Relaxed structures from a DFT study of P on Se's site in free-standing monolayer GeSe (puckered)

They can include metastable forms and reference structures, such as a clean host or a free molecule. Learned potentials proposed many of the starting structures, and made any amorphous part.

A slab (Ge50PSe49, charge -2, net moment 1 μB), relaxed in r2SCAN+rVV10:
100
Lattice="18.8253 0 0 0 23.1651 0 0 0 19" pbc="T T F"
Ge 3.784 23.077 8.137
Ge 15.043 23.076 8.135
Ge 0.001 4.543 8.192
Ge 3.729 4.563 8.201
Ge 7.512 4.585 8.198
Ge 11.314 4.586 8.197
Ge 15.099 4.564 8.199
Ge 0.001 9.232 8.233
Ge 3.761 9.232 8.233
Ge 7.529 9.233 8.23
Ge 11.296 9.234 8.23
Ge 15.065 9.234 8.233
Ge 0 13.878 8.23
Ge 3.767 13.871 8.227
Ge 7.528 13.865 8.229
Ge 11.298 13.865 8.229
Ge 15.059 13.87 8.226
Ge 7.543 18.447 8.181
Ge 11.283 18.446 8.182
Ge 0 18.534 8.205
Ge 3.78 18.513 8.216
Ge 15.046 18.513 8.216
Se 1.908 21.364 8.23
Se 16.918 21.363 8.23
Ge 0 23.145 8.184
Ge 7.54 23.102 8.163
Ge 11.287 23.101 8.161
Se 1.878 2.843 8.332
Se 16.948 2.844 8.334
Se 5.637 2.86 8.34
Se 9.413 2.881 8.338
Se 13.19 2.861 8.338
Se 5.687 21.363 8.298
Se 9.414 21.385 8.334
Se 13.14 21.362 8.299
Se 1.88 7.514 8.383
Se 5.646 7.518 8.389
Se 9.413 7.515 8.397
Se 13.18 7.52 8.388
Se 16.946 7.515 8.382
Se 5.641 12.146 8.397
Se 9.413 12.15 8.401
Se 13.185 12.146 8.398
Se 1.88 12.155 8.392
Se 16.946 12.155 8.392
Se 9.413 16.717 8.365
Se 1.882 16.803 8.37
Se 5.651 16.751 8.365
Se 13.175 16.75 8.365
Se 16.944 16.802 8.37
P 0 0.387 10.525
Se 3.759 0.468 10.594
Se 7.529 0.545 10.621
Se 11.298 0.546 10.62
Se 15.067 0.467 10.592
Se 7.542 19.063 10.635
Se 11.284 19.062 10.635
Se 15.058 19.132 10.65
Se 0 19.182 10.636
Se 0 5.145 10.663
Se 3.756 5.161 10.661
Se 7.522 5.167 10.661
Se 11.305 5.167 10.66
Se 15.071 5.162 10.659
Se 0.001 9.832 10.692
Se 3.761 9.831 10.693
Se 7.529 9.831 10.693
Se 11.297 9.831 10.693
Se 15.066 9.831 10.693
Se 0.001 14.489 10.681
Se 3.758 14.485 10.683
Se 7.524 14.457 10.693
Se 11.302 14.457 10.693
Se 15.069 14.484 10.682
Se 3.768 19.132 10.65
Ge 1.861 20.936 10.701
Ge 16.965 20.936 10.702
Ge 1.723 2.042 10.79
Ge 17.101 2.041 10.791
Ge 5.595 2.22 10.785
Ge 13.232 2.22 10.783
Ge 9.414 2.26 10.791
Ge 1.867 6.866 10.834
Ge 5.628 6.879 10.84
Ge 9.414 6.877 10.848
Ge 13.199 6.88 10.839
Ge 16.959 6.866 10.833
Ge 1.883 16.217 10.824
Ge 5.652 16.197 10.83
Ge 9.413 16.171 10.841
Ge 13.174 16.196 10.83
Ge 16.943 16.217 10.823
Ge 5.666 20.807 10.769
Ge 9.414 20.779 10.798
Ge 13.159 20.806 10.769
Ge 5.646 11.549 10.859
Ge 9.413 11.55 10.865
Ge 13.18 11.549 10.859
Ge 1.882 11.552 10.851
Ge 16.945 11.552 10.851

A slab (Ge50PSe49, charge +1), relaxed in HSE06:
100
Lattice="18.9911 0 0 0 23.0254 0 0 0 19" pbc="T T F"
Ge 0 22.93 7.837
Se 1.933 21.232 7.924
Se 17.058 21.233 7.925
Ge 3.853 23.011 8.118
Ge 15.139 23.011 8.119
Ge 0 18.327 8.167
Ge 7.619 -0.001 8.28
Ge 11.372 -0.001 8.28
Ge 3.771 18.397 8.306
Ge 7.59 18.369 8.344
Ge 11.401 18.369 8.344
Ge 15.221 18.397 8.306
Se 5.728 21.267 8.284
Se 13.264 21.268 8.284
Se 9.496 21.278 8.407
Se 5.648 2.839 8.479
Se 13.343 2.839 8.479
Se 9.496 2.869 8.466
Ge 0 4.573 8.484
Ge 3.733 4.562 8.503
Ge 7.567 4.585 8.495
Ge 11.424 4.585 8.495
Ge 15.258 4.562 8.502
Ge 0 13.718 8.469
Ge 3.807 13.745 8.497
Ge 15.185 13.745 8.497
Se 1.896 16.642 8.476
Se 9.496 16.633 8.519
Se 17.095 16.642 8.476
Se 5.658 16.671 8.535
Se 13.333 16.67 8.535
Se 1.853 2.829 8.58
Se 17.139 2.829 8.579
Ge 7.61 9.115 8.583
Ge 11.381 9.115 8.583
Ge 0 9.179 8.561
Ge 3.816 9.166 8.568
Ge 15.175 9.166 8.568
Se 1.91 12.005 8.645
Se 17.081 12.005 8.645
Ge 7.592 13.817 8.562
Ge 11.399 13.817 8.562
Se 1.91 7.448 8.653
Se 5.703 7.401 8.681
Se 9.496 7.355 8.706
Se 13.288 7.401 8.681
Se 17.081 7.448 8.653
Se 5.722 12.048 8.688
Se 13.27 12.048 8.688
Se 9.496 12.1 8.71
P 0.001 0.209 10.222
Ge 1.794 20.935 10.367
Ge 17.198 20.935 10.367
Se 3.729 0.314 10.63
Se 15.263 0.315 10.63
Se 0 19.174 10.584
Se 3.666 19.181 10.727
Se 15.325 19.181 10.727
Se 7.573 0.52 10.759
Se 11.418 0.52 10.759
Se 7.562 19.013 10.778
Se 11.429 19.013 10.778
Ge 5.677 20.798 10.77
Ge 13.315 20.798 10.77
Ge 1.718 1.845 10.928
Ge 17.274 1.845 10.928
Ge 5.608 2.154 10.893
Ge 13.383 2.154 10.893
Ge 9.496 2.257 10.905
Se 0 5.115 10.941
Se 0 14.381 10.904
Se 3.774 14.413 10.934
Se 15.217 14.413 10.934
Ge 9.496 20.726 10.875
Se 7.568 4.995 10.984
Se 11.423 4.995 10.984
Se 3.773 5.068 10.966
Se 15.218 5.067 10.966
Se 0 9.731 11.022
Se 3.811 9.733 11.026
Se 7.608 9.725 11.031
Se 11.383 9.725 11.031
Se 15.18 9.733 11.026
Se 7.577 14.474 10.998
Se 11.415 14.474 10.998
Ge 1.878 16.13 10.965
Ge 17.113 16.13 10.965
Ge 5.655 16.18 11.015
Ge 9.496 16.209 11.007
Ge 13.336 16.18 11.015
Ge 1.892 6.831 11.106
Ge 5.679 6.769 11.132
Ge 13.313 6.769 11.132
Ge 17.099 6.831 11.106
Ge 1.905 11.463 11.119
Ge 5.711 11.462 11.149
Ge 13.281 11.462 11.148
Ge 17.087 11.463 11.119
Ge 9.496 6.711 11.151
Ge 9.496 11.466 11.163

A slab (Ge50PSe49, charge +1), relaxed in HSE06:
100
Lattice="18.9911 0 0 0 23.0254 0 0 0 19" pbc="T T F"
Ge 0 9.144 8.143
Ge 3.798 9.136 8.131
Ge 7.601 9.114 8.108
Ge 11.39 9.115 8.108
Ge 15.193 9.137 8.131
Ge 0 13.739 8.13
Ge 3.799 13.747 8.115
Ge 15.192 13.747 8.115
Ge 7.596 13.766 8.085
Ge 11.395 13.766 8.086
Ge 3.773 18.378 8.149
Ge 7.586 18.443 8.126
Ge 11.406 18.442 8.126
Ge 15.218 18.377 8.15
Ge 7.616 0.041 8.227
Ge 11.377 0.042 8.228
Ge 3.759 4.514 8.191
Ge 7.582 4.546 8.203
Ge 11.409 4.545 8.204
Ge 15.231 4.515 8.191
Se 5.705 12.031 8.237
Se 9.496 12.044 8.228
Se 13.286 12.032 8.237
Se 5.677 16.695 8.238
Se 9.496 16.724 8.225
Se 13.314 16.694 8.238
Ge 0 18.367 8.193
Ge 3.875 0.184 8.319
Ge 15.118 0.184 8.319
Se 5.677 2.787 8.348
Se 9.496 2.83 8.325
Ge 0 4.527 8.258
Se 1.897 7.41 8.287
Se 5.695 7.399 8.262
Se 9.496 7.369 8.254
Se 13.295 7.401 8.262
Se 17.094 7.411 8.287
Se 1.902 12.017 8.251
Se 17.09 12.018 8.251
Se 1.885 16.65 8.298
Se 17.107 16.649 8.298
Se 9.497 21.311 8.306
Se 1.881 21.393 8.292
Se 5.663 21.375 8.321
Se 13.33 21.375 8.322
Se 17.111 21.392 8.292
Se 1.874 2.773 8.443
Se 13.314 2.787 8.351
Se 17.115 2.774 8.447
Ge 0.001 22.59 9.004
Se 7.6 14.38 10.539
Se 11.391 14.379 10.539
Se 3.794 5.14 10.63
Se 7.586 5.124 10.649
Se 15.197 5.142 10.63
Se 0 9.729 10.599
Se 3.813 9.73 10.586
Se 7.609 9.717 10.561
Se 11.382 9.718 10.561
Se 15.178 9.73 10.586
Se 0 14.308 10.599
Se 3.812 14.329 10.577
Se 15.18 14.328 10.578
Se 3.801 18.97 10.615
Se 7.583 18.985 10.591
Se 11.409 18.985 10.59
Se 15.191 18.969 10.616
Se 7.609 0.552 10.698
Se 11.384 0.552 10.7
Se 11.405 5.125 10.65
Se 0 5.164 10.683
Ge 5.69 6.873 10.729
Ge 9.495 6.856 10.725
Ge 13.3 6.874 10.729
Ge 1.906 11.454 10.713
Ge 5.715 11.452 10.697
Ge 9.495 11.455 10.686
Ge 13.276 11.453 10.697
Ge 17.085 11.454 10.713
Ge 5.695 16.08 10.697
Ge 9.496 16.112 10.679
Ge 13.296 16.08 10.697
Se 0.001 18.985 10.674
Se 3.812 0.535 10.785
Se 15.182 0.533 10.786
Ge 5.723 2.292 10.827
Ge 9.496 2.301 10.797
Ge 13.27 2.291 10.83
Ge 1.91 6.89 10.754
Ge 17.082 6.89 10.754
Ge 1.903 16.024 10.753
Ge 17.089 16.024 10.753
Ge 1.936 20.66 10.846
Ge 5.707 20.723 10.761
Ge 9.496 20.706 10.751
Ge 13.286 20.722 10.762
Ge 17.055 20.659 10.846
P 0.003 0.703 10.875
Ge 1.92 2.283 10.912
Ge 17.073 2.279 10.915

A slab (Ge50PSe49, net moment 1 μB), relaxed in HSE06:
100
Lattice="18.9911 0 0 0 23.0254 0 0 0 19" pbc="T T F"
Ge 18.988 22.9 8.008
Se 1.929 21.229 8.097
Se 17.06 21.23 8.092
Ge 0 18.373 8.191
Ge 3.837 22.996 8.163
Ge 7.611 23.008 8.25
Ge 15.152 22.997 8.167
Ge 3.792 18.408 8.28
Ge 7.597 18.369 8.277
Ge 11.392 18.366 8.275
Ge 15.197 18.402 8.273
Se 5.724 21.258 8.301
Se 13.266 21.258 8.302
Ge 11.38 23.008 8.252
Se 5.672 2.85 8.433
Se 13.323 2.844 8.438
Se 9.497 2.868 8.423
Ge 0 4.547 8.384
Ge 3.75 4.563 8.386
Ge 7.578 4.587 8.374
Ge 11.419 4.584 8.374
Ge 15.246 4.555 8.387
Ge 0.001 9.18 8.408
Ge 3.801 9.174 8.412
Ge 7.6 9.155 8.416
Ge 11.391 9.156 8.416
Ge 15.191 9.175 8.41
Ge 0 13.766 8.35
Ge 3.8 13.774 8.363
Ge 7.592 13.804 8.395
Ge 11.398 13.803 8.395
Ge 15.19 13.774 8.363
Se 9.493 16.627 8.42
Se 1.901 16.665 8.409
Se 5.679 16.663 8.439
Se 13.309 16.659 8.435
Se 17.091 16.663 8.405
Se 9.495 21.269 8.368
Se 1.879 2.829 8.521
Se 17.119 2.821 8.526
Se 5.697 7.437 8.537
Se 9.496 7.417 8.545
Se 13.295 7.437 8.534
Se 1.901 7.452 8.531
Se 17.091 7.453 8.529
Se 1.902 12.043 8.502
Se 17.089 12.043 8.502
Se 5.703 12.057 8.522
Se 9.495 12.081 8.529
Se 13.287 12.057 8.521
P 0.005 0.344 10.339
Se 3.783 0.389 10.647
Se 0.001 19.094 10.614
Ge 1.829 20.868 10.566
Ge 17.157 20.859 10.562
Se 15.212 0.384 10.653
Se 7.589 0.522 10.716
Se 11.403 0.521 10.719
Se 7.586 18.979 10.716
Se 11.402 18.976 10.714
Se 3.74 19.088 10.711
Se 15.248 19.079 10.704
Se -0.001 5.127 10.833
Se 3.786 5.11 10.84
Se 7.583 5.082 10.845
Se 11.412 5.082 10.844
Se 15.207 5.112 10.839
Se -0.001 14.391 10.791
Se 3.783 14.401 10.806
Se 7.585 14.417 10.839
Se 11.405 14.418 10.838
Se 15.207 14.402 10.805
Ge 5.693 20.744 10.777
Ge 9.496 20.697 10.828
Ge 13.298 20.738 10.777
Ge 17.234 1.946 10.915
Ge 1.765 1.956 10.911
Ge 5.639 2.188 10.86
Ge 13.355 2.184 10.865
Ge 9.497 2.255 10.863
Se 0 9.761 10.861
Se 3.801 9.76 10.864
Se 7.601 9.756 10.865
Se 11.39 9.755 10.864
Se 15.19 9.759 10.862
Ge 1.89 16.13 10.878
Ge 5.678 16.144 10.905
Ge 9.495 16.15 10.895
Ge 13.311 16.145 10.902
Ge 17.1 16.131 10.875
Ge 1.892 6.846 10.981
Ge 5.683 6.826 10.987
Ge 9.497 6.801 10.992
Ge 13.31 6.828 10.984
Ge 17.1 6.849 10.98
Ge 1.901 11.491 10.965
Ge 5.701 11.487 10.978
Ge 9.496 11.49 10.982
Ge 13.29 11.487 10.977
Ge 17.09 11.49 10.965

A slab (Ge50PSe49, charge +1), relaxed in rev-vdW-DF2:
100
Lattice="19.7983 0 0 0 21.4263 0 0 0 19" pbc="T T F"
Se 1.966 2.543 8.085
Se 17.832 2.543 8.084
Se 1.991 19.678 8.063
Se 17.807 19.679 8.062
Ge 3.948 0.012 8.187
Ge 7.915 0.03 8.237
Ge 11.884 0.03 8.237
Ge 15.851 0.012 8.187
Ge 0.001 0.068 8.243
Se 5.927 2.559 8.164
Se 9.899 2.574 8.183
Se 13.872 2.559 8.164
Ge 0 4.298 8.217
Se 1.987 15.397 8.25
Se 17.812 15.397 8.25
Ge 0 17.163 8.241
Se 5.944 19.683 8.173
Se 9.899 19.694 8.208
Se 13.854 19.683 8.172
Ge 3.919 4.302 8.259
Ge 7.905 4.327 8.29
Ge 11.893 4.327 8.29
Ge 15.879 4.302 8.259
Se 9.899 6.84 8.283
Se 1.983 6.866 8.253
Se 5.937 6.855 8.272
Se 13.861 6.855 8.271
Se 17.815 6.866 8.253
Se 1.987 11.138 8.31
Se 5.96 11.134 8.335
Se 13.838 11.134 8.335
Se 17.811 11.138 8.309
Se 5.941 15.415 8.279
Se 9.899 15.411 8.293
Se 13.857 15.415 8.279
Ge 3.942 17.2 8.313
Ge 7.914 17.18 8.329
Ge 11.884 17.179 8.329
Ge 15.856 17.2 8.313
Ge 0 8.627 8.365
Ge 3.958 8.629 8.379
Ge 7.916 8.612 8.4
Ge 11.882 8.611 8.4
Ge 15.84 8.628 8.379
Se 9.899 11.14 8.351
Ge 0 12.908 8.384
Ge 3.971 12.905 8.392
Ge 7.922 12.92 8.431
Ge 11.876 12.92 8.431
Ge 15.827 12.905 8.392
Ge 1.823 1.996 10.609
Ge 17.974 1.997 10.608
Ge 1.897 19.446 10.58
Ge 17.902 19.447 10.58
P 0 0.296 10.679
Se 3.906 0.38 10.731
Se 15.892 0.38 10.731
Ge 5.895 2.171 10.672
Ge 9.899 2.189 10.696
Ge 13.903 2.171 10.671
Se 0 17.614 10.749
Ge 5.904 19.345 10.698
Ge 13.895 19.345 10.698
Ge 9.899 19.35 10.727
Se 7.9 0.427 10.764
Se 11.899 0.427 10.763
Se 0 4.636 10.767
Se 3.926 4.649 10.791
Se 15.873 4.648 10.791
Se 7.898 4.663 10.823
Se 11.9 4.663 10.823
Ge 1.958 6.41 10.768
Ge 5.892 6.415 10.788
Ge 9.899 6.42 10.797
Ge 13.907 6.415 10.787
Ge 17.84 6.41 10.768
Ge 1.979 10.747 10.841
Ge 17.82 10.747 10.84
Ge 1.981 15.066 10.784
Ge 5.923 15.083 10.81
Ge 9.899 15.067 10.826
Ge 13.876 15.082 10.81
Ge 17.818 15.066 10.783
Se 3.922 17.608 10.821
Se 7.908 17.585 10.848
Se 11.891 17.585 10.848
Se 15.877 17.608 10.82
Se 0 8.984 10.883
Se 3.958 8.979 10.897
Se 7.92 8.968 10.917
Se 11.878 8.968 10.916
Se 15.84 8.979 10.897
Ge 5.944 10.737 10.865
Ge 9.899 10.736 10.878
Ge 13.854 10.737 10.865
Se 0 13.294 10.891
Se 3.951 13.3 10.901
Se 7.911 13.309 10.938
Se 11.888 13.308 10.937
Se 15.847 13.3 10.901

A slab (Ge50PSe49, net moment 1 μB), relaxed in rev-vdW-DF2:
100
Lattice="19.7983 0 0 0 21.4263 0 0 0 19" pbc="T T F"
Se 1.966 2.542 8.138
Se 17.834 2.542 8.141
Se 1.994 19.679 8.106
Se 17.805 19.678 8.103
Ge 3.949 0.007 8.226
Ge 15.85 0.006 8.224
Se 5.928 2.557 8.197
Se 9.899 2.572 8.209
Se 13.871 2.557 8.198
Ge 0 4.288 8.234
Se 17.816 6.861 8.25
Se 1.983 15.411 8.245
Se 17.816 15.411 8.244
Se 5.95 19.684 8.195
Se 9.899 19.697 8.225
Se 13.848 19.684 8.194
Ge 7.916 0.028 8.267
Ge 11.882 0.028 8.266
Ge 0 0.059 8.274
Ge 3.918 4.293 8.273
Ge 7.904 4.319 8.3
Ge 11.895 4.319 8.3
Ge 15.881 4.292 8.273
Se 9.899 6.842 8.279
Se 1.982 6.86 8.251
Se 5.939 6.856 8.27
Se 13.859 6.856 8.27
Ge 0 8.614 8.34
Se 1.983 11.141 8.287
Se 5.947 11.137 8.306
Se 9.899 11.147 8.316
Se 13.851 11.137 8.305
Se 17.815 11.141 8.287
Se 5.94 15.417 8.266
Se 9.899 15.406 8.272
Se 13.858 15.416 8.265
Ge 0 17.175 8.263
Ge 3.941 17.206 8.319
Ge 7.913 17.171 8.323
Ge 11.885 17.171 8.323
Ge 15.857 17.205 8.317
Ge 3.959 8.617 8.353
Ge 7.917 8.608 8.366
Ge 11.881 8.608 8.366
Ge 15.84 8.617 8.352
Ge 0 12.905 8.354
Ge 3.968 12.901 8.359
Ge 7.919 12.914 8.388
Ge 11.878 12.915 8.387
Ge 15.831 12.902 8.358
Ge 1.894 19.439 10.629
Ge 17.904 19.439 10.627
P 0 0.29 10.691
Ge 1.815 1.992 10.669
Ge 17.983 1.991 10.671
Ge 5.894 2.159 10.706
Ge 9.9 2.18 10.721
Ge 13.905 2.158 10.706
Ge 5.905 19.33 10.72
Ge 9.899 19.329 10.743
Ge 13.893 19.33 10.719
Se 3.919 0.375 10.757
Se 7.905 0.424 10.786
Se 11.894 0.424 10.785
Se 15.88 0.374 10.755
Se 0 4.649 10.776
Se 3.934 4.661 10.797
Se 7.903 4.671 10.826
Se 11.896 4.671 10.826
Se 15.864 4.662 10.796
Ge 1.961 6.413 10.764
Ge 5.896 6.422 10.784
Ge 9.899 6.424 10.791
Ge 13.902 6.422 10.784
Ge 17.837 6.414 10.763
Ge 1.978 10.748 10.809
Ge 5.942 10.742 10.827
Ge 9.899 10.748 10.835
Ge 13.856 10.742 10.827
Ge 17.82 10.748 10.809
Ge 1.981 15.064 10.771
Ge 5.924 15.076 10.79
Ge 9.899 15.058 10.8
Ge 13.874 15.076 10.789
Ge 17.817 15.064 10.77
Se 0 17.61 10.769
Se 3.93 17.602 10.822
Se 7.914 17.572 10.838
Se 11.884 17.571 10.837
Se 15.868 17.602 10.821
Se 0 8.989 10.858
Se 3.957 8.985 10.871
Se 7.921 8.983 10.881
Se 11.878 8.983 10.881
Se 15.842 8.985 10.87
Se 0 13.297 10.863
Se 3.95 13.3 10.87
Se 7.909 13.304 10.897
Se 11.889 13.304 10.896
Se 15.848 13.3 10.869

A slab (Ge50PSe49, charge -1), relaxed in rev-vdW-DF2:
100
Lattice="19.7983 0 0 0 21.4263 0 0 0 19" pbc="T T F"
Se 1.999 19.681 8.137
Se 17.799 19.681 8.14
Se 1.967 2.539 8.21
Se 17.832 2.539 8.214
Se 5.928 2.558 8.24
Se 9.899 2.575 8.243
Se 13.871 2.559 8.244
Se 1.976 15.424 8.236
Se 5.937 15.416 8.247
Se 9.899 15.393 8.248
Se 17.822 15.424 8.238
Se 5.957 19.684 8.212
Se 9.9 19.699 8.237
Se 13.842 19.685 8.216
Ge 3.952 0.004 8.268
Ge 7.918 0.024 8.295
Ge 11.882 0.025 8.298
Ge 15.846 0.005 8.274
Ge -0.001 0.059 8.329
Ge 0 4.276 8.287
Ge 3.915 4.287 8.309
Ge 7.903 4.316 8.323
Ge 11.896 4.317 8.325
Ge 15.883 4.287 8.312
Se 9.899 6.849 8.288
Se 1.978 6.851 8.271
Se 5.94 6.859 8.28
Se 13.858 6.859 8.285
Se 17.819 6.85 8.273
Ge 0 8.598 8.336
Ge 3.956 8.606 8.343
Ge 7.918 8.61 8.347
Ge 11.882 8.609 8.349
Ge 15.842 8.606 8.346
Se 1.978 11.14 8.275
Se 5.931 11.135 8.283
Se 9.899 11.149 8.287
Se 13.867 11.135 8.286
Se 17.82 11.14 8.277
Ge 0 12.899 8.332
Ge 3.961 12.896 8.331
Ge 7.915 12.906 8.347
Ge 11.884 12.906 8.349
Ge 15.837 12.896 8.335
Se 13.862 15.416 8.25
Ge -0.001 17.186 8.275
Ge 3.94 17.209 8.32
Ge 7.914 17.158 8.309
Ge 11.885 17.157 8.311
Ge 15.858 17.208 8.323
P 0 0.286 10.733
Ge 1.804 1.981 10.749
Ge 5.891 2.14 10.749
Ge 5.906 19.315 10.738
Ge 13.891 19.314 10.741
Ge 1.889 19.438 10.664
Ge 17.909 19.437 10.667
Se 3.936 0.36 10.789
Se 7.911 0.417 10.808
Se 11.887 0.418 10.811
Se 15.862 0.361 10.794
Ge 17.995 1.981 10.752
Ge 13.906 2.142 10.752
Ge 9.898 2.167 10.755
Se 0 4.652 10.822
Se 3.947 4.676 10.824
Se 7.908 4.683 10.841
Se 11.889 4.683 10.843
Se 15.852 4.676 10.828
Ge 1.966 6.41 10.784
Ge 5.905 6.431 10.793
Ge 9.898 6.432 10.797
Ge 13.893 6.431 10.797
Ge 17.834 6.41 10.786
Ge 1.976 10.749 10.791
Ge 17.823 10.749 10.793
Ge 5.937 10.75 10.797
Ge 9.899 10.763 10.8
Ge 13.861 10.75 10.8
Se 0.001 13.304 10.842
Se 3.947 13.305 10.843
Se 15.852 13.305 10.846
Ge 9.899 15.049 10.77
Ge 1.981 15.067 10.756
Ge 5.923 15.075 10.765
Ge 13.875 15.074 10.769
Ge 17.818 15.067 10.757
Se 0.001 17.61 10.781
Se 3.939 17.595 10.82
Se 7.921 17.556 10.819
Se 11.877 17.556 10.822
Se 15.86 17.594 10.824
Ge 9.899 19.307 10.754
Se 0 8.995 10.852
Se 3.954 8.992 10.859
Se 7.919 9.001 10.86
Se 11.879 9.001 10.863
Se 15.845 8.992 10.863
Se 7.907 13.299 10.856
Se 11.891 13.299 10.859
